Relaxed crystal structures

CsFe3(SeO3)2F6 (P-3m1), relaxed in r2SCAN+U:
{"group": "P-3m1", "cell": {"a": 5.48, "c": 10.601}, "sites": [["Cs", "1a", 0, 0, 0], ["Fe", "1b", 0, 0, 0.5], ["Fe", "2d", "1/3", "2/3", 0.2775], ["Se", "2d", "1/3", "2/3", 0.7436], ["O", "6i", 0.4917, 0.5083, 0.8201], ["F", "6i", 0.1667, 0.8333, 0.3948]]}

AgFeOF2 (Ima2), relaxed in r2SCAN+U:
{"group": "Ima2", "cell": {"a": 5.563, "b": 5.507, "c": 7.896}, "sites": [["Ag", "4b", 0.25, 0.7707, 0.25], ["Fe", "4b", 0.25, 0.2168, 0.0122], ["O", "4a", 0, 0, 0.048], ["F", "4a", 0, 0, 0.4722], ["F", "4b", 0.25, 0.3294, 0.2577]]}

Sr3Fe2O4F4 (Imm2), relaxed in r2SCAN+U:
{"group": "Imm2", "cell": {"a": 3.868, "b": 3.919, "c": 22.869}, "sites": [["Sr", "2a", 0, 0, 0.503], ["Sr", "2a", 0, 0, 0.661], ["Sr", "2a", 0, 0, 0.3107], ["Fe", "2a", 0, 0, 0.0766], ["Fe", "2a", 0, 0, 0.9075], ["O", "2a", 0, 0, -0.0109], ["O", "2b", 0, 0.5, 0.0799], ["O", "2b", 0, 0.5, 0.584], ["O", "2b", 0, 0.5, 0.3977], ["F", "2b", 0, 0.5, 0.8899], ["F", "2a", 0, 0, 0.1695], ["F", "2a", 0, 0, 0.8144], ["F", "2b", 0, 0.5, 0.2409]]}

Cs3Fe2O3F3 (Cm), relaxed in r2SCAN+U:
{"group": "Cm", "cell": {"a": 10.492, "b": 5.922, "c": 8.331, "beta": 89.31}, "sites": [["Cs", "2a", 0.007, 0, 0.066], ["Cs", "2a", 0.6631, 0, 0.3105], ["Cs", "2a", 0.3109, 0, 0.5827], ["Fe", "2a", 0.3467, 0, 0.0058], ["Fe", "2a", 0.6769, 0, 0.8723], ["O", "2a", 0.5035, 0, -0.0948], ["O", "4b", 0.2514, 0.2509, -0.0371], ["F", "2a", 0.3899, 0, 0.2285], ["F", "2a", 0.7176, 0, 0.6488], ["F", "2a", 0.1006, 0, 0.3788]]}

KFeOF2 (Cm), relaxed in r2SCAN+U:
{"group": "Cm", "cell": {"a": 9.825, "b": 5.67, "c": 6.929, "beta": 89.17}, "sites": [["K", "2a", 0, 0, 0], ["K", "2a", 0.6707, 0, 0.3386], ["K", "2a", 0.339, 0, 0.6673], ["Fe", "2a", 0.3094, 0, 0.1502], ["Fe", "2a", 0.0177, 0, 0.4875], ["Fe", "2a", 0.6832, 0, 0.8656], ["O", "4b", 0.2537, 0.2506, -0.0018], ["O", "2a", 0.1722, 0, 0.3442], ["F", "2a", 0.5019, 0, 0.0071], ["F", "4b", 0.923, 0.2496, 0.3385], ["F", "2a", 0.8359, 0, 0.6562], ["F", "4b", 0.5802, 0.2469, 0.6715]]}

RbFeOF2 (Cm), relaxed in r2SCAN+U:
{"group": "Cm", "cell": {"a": 10.005, "b": 5.783, "c": 7.073, "beta": 88.68}, "sites": [["Rb", "2a", 0, 0, 0], ["Rb", "2a", 0.6723, 0, 0.3447], ["Rb", "2a", 0.3418, 0, 0.6651], ["Fe", "2a", 0.3062, 0, 0.146], ["Fe", "2a", 0.0219, 0, 0.4867], ["Fe", "2a", 0.6858, 0, 0.8713], ["O", "4b", 0.2522, 0.251, 1.0012], ["O", "2a", 0.1734, 0, 0.3402], ["F", "2a", 0.502, 0, 0.005], ["F", "4b", 0.9256, 0.2427, 0.3429], ["F", "2a", 0.8369, 0, 0.6669], ["F", "4b", 0.5843, 0.2532, 0.6693]]}

KPbFe2O3F3 (R32), relaxed in r2SCAN+U:
{"group": "R32", "cell": {"a": 5.634, "c": 14.012}, "sites": [["K", "3a", 0, 0, 0], ["Pb", "3b", 0, 0, 0.5], ["Fe", "6c", 0, 0, 0.2315], ["O", "9e", 0.4503, 0, 0.5], ["F", "9d", 0.5251, 0, 0]]}

KPbFe2O3F3 (Pmc21), relaxed in r2SCAN+U:
{"group": "Pmc2_1", "cell": {"a": 7.906, "b": 5.716, "c": 5.679}, "sites": [["Pb", "2a", 0, 0.7417, 0.945], ["K", "2b", 0.5, 0.7423, -0.0131], ["Fe", "4c", 0.237, 0.2164, -0.018], ["O", "2a", 0, 0.3003, 0.0079], ["O", "4c", 0.23, 0.0149, 0.2481], ["F", "4c", 0.2667, 0.5085, 0.2444], ["F", "2b", 0.5, 0.2368, -0.0103]]}

KSrFe2O3F3 (Pmma), relaxed in r2SCAN+U:
{"group": "Pmma", "cell": {"a": 5.634, "b": 7.849, "c": 5.712}, "sites": [["K", "2e", 0.25, 0, 0.2555], ["Sr", "2f", 0.25, 0.5, 0.2577], ["Fe", "4k", 0.25, 0.2657, 0.7829], ["O", "2f", 0.25, 0.5, 0.6952], ["O", "4g", 0, 0.278, 0], ["F", "2e", 0.25, 0, 0.7622], ["F", "4h", 0, 0.2383, 0.5]]}

KPbFe2O3F3 (Pc), relaxed in r2SCAN+U:
{"group": "Pc", "cell": {"a": 7.979, "b": 5.704, "c": 5.696, "beta": 90.09}, "sites": [["K", "2a", 0, 0.2493, 0], ["Pb", "2a", 0.4987, 0.268, 0.0569], ["Fe", "2a", 0.2592, 0.2105, 0.5109], ["Fe", "2a", 0.7408, 0.2871, 0.5087], ["O", "2a", 0.2588, 0.0173, 0.2432], ["O", "2a", 0.4967, 0.281, 0.482], ["O", "2a", 0.7516, 0.4775, 0.2355], ["F", "2a", 0.2387, 0.4916, 0.7405], ["F", "2a", 0.7432, 0.0128, 0.7497], ["F", "2a", 0.9981, 0.2382, 0.5032]]}
